Relaxed structures from a DFT study of interstitial Ni at the As core of the 90° Shockley partial in GaAs (F-43m)

They can include metastable forms and reference structures, such as a clean host or a free molecule. Learned potentials proposed many of the starting structures, and made any amorphous part.

The defect in the dipole's cell (As288Ga288Ni, charge -1, net moment 1 μB), relaxed in r2SCAN:
577
Lattice="19.6274 -19.6999 0.0151 21.968 19.6999 -0.0305 0 0 16.0337" pbc="T T T"
As 20.446 -16.825 0.026
Ga 22.734 -15.999 0.021
As 15.703 -13.51 0.015
As 22.629 -13.543 0.013
Ga 18.021 -12.696 0.017
As 10.983 -10.247 0.028
As 17.977 -10.238 0.012
Ga 20.295 -9.429 0.006
As 20.32 -6.971 0.004
Ga 29.481 -6.237 -0.001
Ga 8.593 -6.117 0.024
Ga 15.7 -6.135 0.002
As 8.501 -3.661 0.025
As 36.182 -3.726 0.027
Ga 3.81 -2.871 0.029
Ga 18.183 -2.864 -0.003
As 18.528 -0.42 -0.003
As 38.189 -0.422 -0.009
As 21.148 2.876 -0.008
Ga 23.484 3.705 -0.011
Ga 16.647 3.758 -0.005
As 30.631 6.05 0.043
As 16.714 6.193 -0.001
As 23.589 6.161 -0.004
Ga 19.005 7.004 -0.005
Ga 25.923 6.967 0.004
Ga 32.941 6.965 -0.01
As 25.951 9.43 0.002
As 19.019 9.452 0.002
Ga 14.429 10.217 0.014
Ga 28.278 10.25 0.013
Ga 21.319 10.27 -0.002
As 14.393 12.655 0.048
As 21.276 12.724 0
As 28.247 12.717 0.001
Ga 16.663 13.519 0.006
Ga 23.581 13.541 -0.002
As 23.473 15.995 -0.004
Ga 18.826 16.816 -0.001
Ga 31.802 -3.077 0.123
As 3.47 -0.419 0.1
Ga 1.137 0.416 0.055
Ga 7.913 0.395 0.065
Ga 30.696 3.536 0.108
Ga 13.889 0.621 0.268
As 32.255 -0.701 0.501
Ga 11.647 0.61 1.304
As 34.433 -0.487 1.68
Ga 12.176 -6.049 1.948
As 12.238 -3.567 1.855
As 28.694 -0.524 1.917
Ga 24.324 0.422 1.92
As 10.977 2.931 1.896
Ga 8.709 7.006 1.943
As 16.997 -16.81 2.011
Ga 19.301 -15.983 2.031
As 19.177 -13.53 2.022
As 26.051 -13.51 1.99
Ga 14.512 -12.72 2.028
Ga 21.482 -12.717 2.015
As 21.438 -10.262 2.009
As 28.306 -10.264 1.983
As 14.477 -10.245 2.017
Ga 30.616 -9.511 1.992
Ga 9.817 -9.39 2.036
Ga 16.811 -9.422 2.019
Ga 23.738 -9.441 2.005
As 30.597 -7.087 1.993
As 16.839 -6.956 2.021
As 23.754 -6.991 2
As 9.827 -6.898 2.023
Ga 26.058 -6.192 1.991
Ga 19.175 -6.147 2.01
As 5.026 -3.676 2.039
As 19.298 -3.687 2.012
As 26.133 -3.741 1.982
Ga 28.433 -2.971 1.986
Ga 21.634 -2.855 1.992
Ga 35.02 -2.912 2.032
Ga 14.68 -2.806 1.979
As 21.965 -0.408 1.977
Ga 17.497 0.417 2.027
Ga 39.273 0.436 1.991
As 4.248 2.868 2.01
As 17.722 2.874 1.999
As 24.652 2.868 1.979
Ga 27.038 3.647 1.988
Ga 20.025 3.706 1.999
Ga 34.384 3.713 1.956
Ga 6.501 3.75 1.966
Ga 13.219 3.822 1.966
As 27.103 6.122 1.997
As 34.125 6.14 2.007
As 13.276 6.24 1.996
As 20.13 6.163 2
Ga 29.456 6.923 2.035
Ga 15.578 6.992 2.003
Ga 22.441 6.989 2
As 15.58 9.428 2.014
As 22.472 9.447 2.003
As 29.469 9.416 2.015
Ga 17.864 10.262 2.006
Ga 24.789 10.267 2.004
As 17.817 12.713 2.008
As 24.76 12.728 2.004
Ga 20.106 13.536 2.004
Ga 27.079 13.562 2.009
As 19.99 15.99 2
Ga 22.275 16.817 1.995
As 21.96 19.276 2.003
Ga 32.879 -6.288 2.091
Ga 7.345 -2.795 2.073
As 15.21 -0.397 2.058
Ga 4.662 0.42 2.084
As 32.808 -3.858 2.18
As 7.043 -0.341 2.213
As 31.835 2.588 2.174
Ga 30.959 0.283 2.332
Ni 34.096 1.522 2.729
As 11.757 -0.361 3.634
Ga 11.19 -2.749 3.916
Ga 27.631 0.38 3.901
Ga 9.867 3.799 3.926
As 9.853 6.229 3.939
As 20.448 -16.825 4.035
Ga 22.74 -15.999 4.031
As 15.692 -13.537 4.035
As 22.624 -13.548 4.02
Ga 18.012 -12.711 4.027
Ga 24.914 -12.728 4.009
As 10.983 -10.26 4.034
As 17.974 -10.253 4.02
As 24.863 -10.282 4.006
Ga 27.158 -9.487 3.992
Ga 13.306 -9.385 4.015
Ga 20.292 -9.439 4.013
As 27.147 -7.056 3.995
As 20.32 -6.982 4.009
As 13.321 -6.896 3.988
Ga 29.457 -6.345 3.998
Ga 22.632 -6.156 4.002
Ga 15.677 -6.105 4.023
Ga 8.672 -6.003 4.034
As 29.436 -3.935 3.979
As 22.742 -3.701 3.995
As 36.19 -3.71 4.028
As 15.773 -3.639 4.03
As 8.699 -3.496 4.038
Ga 3.781 -2.881 4.03
Ga 25.055 -2.883 3.984
Ga 18.154 -2.845 4.014
As 3.445 -0.425 4.03
As 25.327 -0.43 3.966
As 38.114 -0.408 3.961
Ga 1.124 0.418 4.017
Ga 14.055 0.399 4.045
Ga 20.866 0.425 4.014
As 28.177 2.802 4.011
As 14.292 2.872 3.954
As 21.161 2.876 3.997
As 7.583 2.995 3.994
Ga 16.586 3.69 3.997
Ga 23.499 3.7 3.987
Ga 37.819 3.702 3.998
As 16.685 6.145 4.005
As 23.603 6.163 3.996
Ga 32.935 6.946 4.041
Ga 12.143 7.018 3.998
Ga 18.982 6.975 4.003
Ga 25.938 6.978 3.996
As 12.131 9.443 4
As 19.006 9.43 4.006
As 25.974 9.449 4.002
Ga 14.438 10.206 4.025
Ga 21.306 10.258 4.006
Ga 28.307 10.289 4.011
As 21.264 12.713 4.007
As 28.308 12.776 4.005
Ga 16.666 13.528 4.01
Ga 23.567 13.532 4.004
As 23.45 15.987 4
Ga 18.827 16.828 3.999
As 18.518 -0.402 4.07
Ga 35.798 0.489 4.059
As 35.447 2.959 4.118
Ga 30.631 3.545 4.099
As 30.612 6.052 4.055
As 14.411 12.635 4.057
Ga 31.648 -3.055 4.199
Ga 8.079 0.606 4.297
As 31.139 -0.655 4.657
Ga 10.316 0.599 5.332
As 28.857 -0.648 5.741
As 10.951 2.922 5.907
Ga 19.292 -15.996 6.043
As 19.17 -13.539 6.034
As 26.049 -13.51 6.027
Ga 14.515 -12.696 6.038
Ga 21.476 -12.724 6.027
As 21.431 -10.269 6.02
As 28.308 -10.267 5.996
As 14.487 -10.229 6.016
Ga 30.61 -9.487 6.02
Ga 9.817 -9.394 6.038
Ga 16.817 -9.419 6.022
Ga 23.732 -9.448 6.008
As 30.596 -7.062 6.025
As 16.85 -6.96 6.013
As 23.745 -6.999 6.007
As 9.826 -6.902 6.035
Ga 26.05 -6.211 6.001
Ga 12.172 -6.05 6.013
Ga 19.182 -6.15 6.012
As 26.104 -3.766 5.995
As 4.999 -3.705 6.024
As 19.306 -3.695 6.005
As 12.225 -3.563 6.009
Ga 28.404 -3.045 5.964
Ga 21.64 -2.863 6.002
Ga 35.055 -2.913 6.045
Ga 7.304 -2.814 6.021
As 34.772 -0.456 6.015
As 21.971 -0.416 6.011
Ga 24.287 0.433 5.987
Ga 39.261 0.423 5.992
As 4.242 2.872 6.023
As 17.701 2.87 6.006
As 24.631 2.877 5.999
Ga 13.24 3.716 5.968
Ga 20.019 3.694 5.998
Ga 26.997 3.683 5.986
Ga 6.506 3.751 6.023
As 27.087 6.147 6.007
As 13.263 6.165 5.986
As 20.126 6.155 6.004
Ga 29.437 6.944 6.037
Ga 8.714 6.996 5.96
Ga 15.559 6.969 6.01
Ga 22.44 6.977 6
As 15.573 9.411 6.027
As 22.469 9.436 6.006
As 29.463 9.43 6.02
Ga 17.86 10.251 6.007
Ga 24.786 10.252 6.006
As 17.818 12.702 6.008
As 24.75 12.712 6.005
Ga 20.104 13.54 6.009
Ga 27.066 13.54 6.002
As 19.99 15.997 6.005
Ga 22.277 16.826 6.004
As 21.984 19.287 5.997
As 16.986 -16.819 6.052
Ga 32.89 -6.283 6.073
As 32.847 -3.86 6.133
Ga 14.636 -2.777 6.057
As 6.755 -0.404 6.099
Ga 4.475 0.409 6.065
Ga 17.323 0.425 6.067
As 31.907 2.822 6.143
Ga 34.206 3.737 6.113
As 34.15 6.189 6.05
As 14.93 -0.328 6.196
Ga 32.484 0.425 6.371
As 10.202 -0.389 7.64
Ga 10.811 -2.775 7.917
As 25.487 -0.426 7.921
Ga 27.885 0.401 7.865
Ga 9.881 3.769 7.926
As 20.448 -16.828 8.046
Ga 22.735 -16.001 8.038
As 15.685 -13.53 8.043
As 22.629 -13.544 8.03
Ga 18.005 -12.71 8.039
Ga 24.909 -12.687 8.018
As 17.969 -10.249 8.031
As 24.872 -10.247 8.014
Ga 27.175 -9.454 7.999
Ga 13.313 -9.411 8.024
Ga 20.289 -9.434 8.025
As 20.318 -6.975 8.022
As 27.179 -7.013 8.006
As 13.352 -6.939 7.996
Ga 22.634 -6.154 8.014
Ga 29.479 -6.233 8.022
Ga 8.592 -6.116 8.04
Ga 15.699 -6.135 8.02
As 29.509 -3.795 8.002
As 36.202 -3.758 8.035
As 8.5 -3.66 8.04
As 15.825 -3.68 8.012
As 22.75 -3.694 8.009
Ga 3.808 -2.872 8.041
Ga 18.183 -2.864 8.014
Ga 25.07 -2.868 7.997
As 18.528 -0.419 8.014
As 38.197 -0.425 8.011
Ga 20.848 0.427 7.996
Ga 35.863 0.355 8.039
As 28.19 2.843 7.974
As 7.639 2.875 8.002
As 21.147 2.876 8.008
As 14.367 3.002 8.005
Ga 23.483 3.706 8.002
Ga 37.751 3.709 8.027
Ga 16.648 3.757 8.012
As 30.606 6.097 8.049
As 9.847 6.202 7.959
As 16.715 6.192 8.015
As 23.588 6.162 8.011
Ga 12.144 6.98 7.987
Ga 19.007 7.005 8.009
Ga 25.922 6.967 8.015
Ga 32.934 6.978 8.049
As 12.135 9.409 7.995
As 25.95 9.43 8.016
As 19.019 9.453 8.013
Ga 14.429 10.216 8.032
Ga 28.278 10.249 8.026
Ga 21.319 10.27 8.011
As 21.274 12.724 8.011
As 28.246 12.716 8.015
Ga 16.67 13.501 8.017
Ga 23.58 13.541 8.011
As 23.469 15.996 8.006
Ga 18.83 16.815 8.015
As 10.977 -10.237 8.054
As 3.462 -0.42 8.108
Ga 1.125 0.412 8.061
Ga 7.912 0.394 8.08
As 35.446 2.824 8.05
Ga 30.595 3.607 8.098
As 14.396 12.652 8.068
Ga 31.794 -3.014 8.158
Ga 13.888 0.622 8.284
As 32.269 -0.661 8.544
Ga 11.646 0.61 9.32
As 12.238 -3.565 9.872
As 28.73 -0.484 9.942
As 34.651 -0.518 9.947
Ga 24.323 0.422 9.939
As 10.977 2.931 9.912
As 16.991 -16.82 10.042
Ga 19.292 -15.988 10.045
As 19.177 -13.534 10.038
As 26.053 -13.51 10.006
Ga 14.472 -12.743 10.047
Ga 21.481 -12.718 10.031
As 14.467 -10.259 10.034
As 21.439 -10.262 10.026
As 28.309 -10.263 9.999
Ga 30.619 -9.508 10.009
Ga 16.801 -9.43 10.036
Ga 23.739 -9.438 10.021
As 30.605 -7.085 10.009
As 16.836 -6.962 10.038
As 23.758 -6.986 10.017
As 9.824 -6.889 10.042
Ga 26.062 -6.182 10.008
Ga 19.172 -6.15 10.027
Ga 12.175 -6.046 9.965
As 19.296 -3.689 10.029
As 26.145 -3.727 10.002
Ga 21.632 -2.856 10.01
Ga 28.448 -2.942 10.001
Ga 35.093 -2.913 10.046
Ga 14.68 -2.805 9.996
As 21.964 -0.408 9.995
Ga 17.497 0.418 10.044
Ga 39.286 0.421 10.02
As 4.253 2.867 10.024
As 17.723 2.875 10.017
As 24.642 2.869 9.998
Ga 34.173 3.559 10.047
Ga 6.504 3.75 9.981
Ga 20.027 3.708 10.017
Ga 27.019 3.657 10.008
Ga 13.219 3.821 9.983
As 27.094 6.13 10.016
As 34.105 6.07 10.029
As 13.277 6.238 10.012
As 20.13 6.166 10.017
Ga 8.71 7.008 9.96
Ga 15.579 6.99 10.019
Ga 22.442 6.989 10.017
As 15.582 9.424 10.03
As 22.472 9.448 10.019
As 29.465 9.427 10.035
Ga 17.868 10.256 10.022
Ga 24.789 10.267 10.021
As 17.823 12.702 10.024
As 24.758 12.728 10.02
Ga 20.109 13.532 10.018
Ga 27.078 13.56 10.026
As 19.997 15.982 10.014
Ga 22.279 16.814 10.01
As 21.974 19.272 10.018
Ga 9.813 -9.378 10.058
Ga 32.883 -6.267 10.106
As 5.023 -3.678 10.054
Ga 7.342 -2.795 10.088
As 15.209 -0.396 10.075
Ga 4.657 0.418 10.096
As 31.72 2.742 10.132
Ga 29.441 6.938 10.057
As 32.852 -3.841 10.178
As 7.038 -0.342 10.227
Ga 31.005 0.355 10.333
As 11.757 -0.361 11.65
Ga 11.189 -2.748 11.933
Ga 27.63 0.389 11.915
Ga 35.822 0.404 11.907
Ga 9.866 3.798 11.943
As 20.458 -16.827 12.042
Ga 22.745 -15.999 12.043
As 15.692 -13.534 12.042
As 22.626 -13.548 12.035
Ga 18.01 -12.712 12.039
Ga 24.916 -12.726 12.024
As 10.981 -10.256 12.05
As 17.975 -10.254 12.034
As 24.866 -10.28 12.021
Ga 27.16 -9.484 12.007
Ga 13.303 -9.382 12.027
Ga 20.292 -9.438 12.029
As 27.151 -7.052 12.01
As 20.321 -6.982 12.025
As 13.32 -6.894 12.004
Ga 29.46 -6.34 12.008
Ga 22.632 -6.155 12.018
Ga 15.677 -6.105 12.039
As 29.451 -3.929 11.985
As 22.743 -3.7 12.011
As 36.223 -3.744 12.047
As 15.772 -3.639 12.046
Ga 3.78 -2.883 12.048
Ga 25.056 -2.88 12.001
Ga 18.153 -2.844 12.03
As 3.449 -0.427 12.048
As 25.328 -0.428 11.985
As 38.178 -0.422 12.013
Ga 1.13 0.415 12.036
Ga 20.864 0.426 12.031
As 28.159 2.813 12.034
As 14.292 2.872 11.971
As 21.162 2.877 12.017
As 35.453 2.853 12.027
As 7.583 2.994 12.011
Ga 16.586 3.69 12.015
Ga 23.5 3.702 12.012
Ga 37.769 3.708 12.006
As 16.685 6.145 12.023
As 9.853 6.229 11.956
As 23.602 6.164 12.017
Ga 12.143 7.016 12.014
Ga 18.982 6.976 12.022
Ga 25.937 6.978 12.02
Ga 32.944 6.951 12.029
As 12.132 9.441 12.016
As 19.005 9.431 12.027
As 25.972 9.45 12.022
Ga 14.439 10.204 12.038
Ga 21.306 10.257 12.024
Ga 28.305 10.288 12.036
As 21.264 12.712 12.025
As 28.306 12.776 12.026
Ga 16.68 13.511 12.034
Ga 23.567 13.531 12.023
As 23.45 15.985 12.019
Ga 18.85 16.823 12.02
Ga 8.669 -5.999 12.053
As 8.697 -3.493 12.056
As 18.517 -0.401 12.087
Ga 14.055 0.399 12.062
Ga 30.588 3.591 12.125
As 30.606 6.083 12.083
As 14.418 12.63 12.064
Ga 31.671 -3.057 12.182
Ga 8.076 0.604 12.313
As 31.157 -0.652 12.65
Ga 10.314 0.598 13.348
As 28.873 -0.636 13.747
As 34.807 -0.452 13.928
As 10.949 2.921 13.924
As 17.007 -16.819 14.031
Ga 19.304 -15.991 14.043
As 19.176 -13.535 14.045
As 26.049 -13.509 14.043
Ga 14.52 -12.692 14.041
Ga 21.48 -12.721 14.041
As 21.434 -10.265 14.035
As 28.309 -10.267 14.011
As 14.488 -10.226 14.027
Ga 30.61 -9.487 14.034
Ga 16.819 -9.417 14.036
Ga 23.735 -9.445 14.023
As 30.598 -7.062 14.035
As 16.851 -6.959 14.028
As 23.749 -6.996 14.023
Ga 26.053 -6.208 14.015
Ga 19.183 -6.149 14.028
Ga 12.171 -6.05 14.029
As 26.114 -3.761 14.007
As 4.998 -3.705 14.043
As 19.306 -3.694 14.021
As 12.225 -3.563 14.026
Ga 28.415 -3.035 13.965
Ga 21.64 -2.863 14.018
Ga 35.068 -2.912 14.034
Ga 7.303 -2.813 14.039
As 21.969 -0.415 14.026
Ga 24.284 0.436 14.003
Ga 39.297 0.421 14.015
As 4.241 2.873 14.039
As 17.701 2.87 14.024
As 24.638 2.878 14.024
Ga 13.239 3.715 13.985
Ga 20.018 3.694 14.018
Ga 27.011 3.682 14.025
Ga 34.266 3.707 14.028
Ga 6.505 3.751 14.04
As 27.09 6.146 14.034
As 13.263 6.164 14.003
As 20.125 6.155 14.024
As 34.165 6.167 14.03
Ga 8.714 6.997 13.976
Ga 15.558 6.969 14.027
Ga 22.439 6.978 14.021
As 15.573 9.411 14.044
As 22.468 9.437 14.026
As 29.465 9.426 14.048
Ga 17.861 10.25 14.033
Ga 24.785 10.253 14.026
As 17.82 12.701 14.04
As 24.749 12.712 14.024
Ga 20.108 13.537 14.031
Ga 27.065 13.541 14.022
As 19.997 15.991 14.032
Ga 22.284 16.823 14.029
As 22.011 19.285 14.031
Ga 9.817 -9.392 14.053
As 9.825 -6.901 14.052
Ga 32.896 -6.292 14.075
As 32.861 -3.868 14.124
Ga 14.635 -2.777 14.073
As 6.755 -0.403 14.119
Ga 4.475 0.409 14.085
Ga 17.322 0.425 14.085
As 31.947 2.809 14.128
Ga 29.442 6.938 14.075
As 14.929 -0.327 14.213
Ga 32.543 0.411 14.33
As 10.202 -0.389 15.657
Ga 10.812 -2.775 15.934
As 25.484 -0.427 15.934
Ga 27.881 0.398 15.876
Ga 35.869 0.391 15.933
Ga 9.88 3.769 15.943
Ga 24.909 -12.687 16.035
As 24.873 -10.246 16.031
Ga 27.176 -9.454 16.015
Ga 13.317 -9.412 16.036
As 27.18 -7.013 16.021
As 13.352 -6.939 16.012
Ga 22.636 -6.152 16.029
As 29.504 -3.796 16.012
As 15.825 -3.68 16.028
As 22.752 -3.693 16.024
Ga 25.072 -2.869 16.008
Ga 20.847 0.427 16.013
As 28.24 2.832 16.002
As 7.637 2.876 16.02
As 35.53 2.866 15.978
As 14.366 3.002 16.022
Ga 37.821 3.737 15.996
As 9.847 6.203 15.976
Ga 12.144 6.982 16.004
As 12.135 9.412 16.011
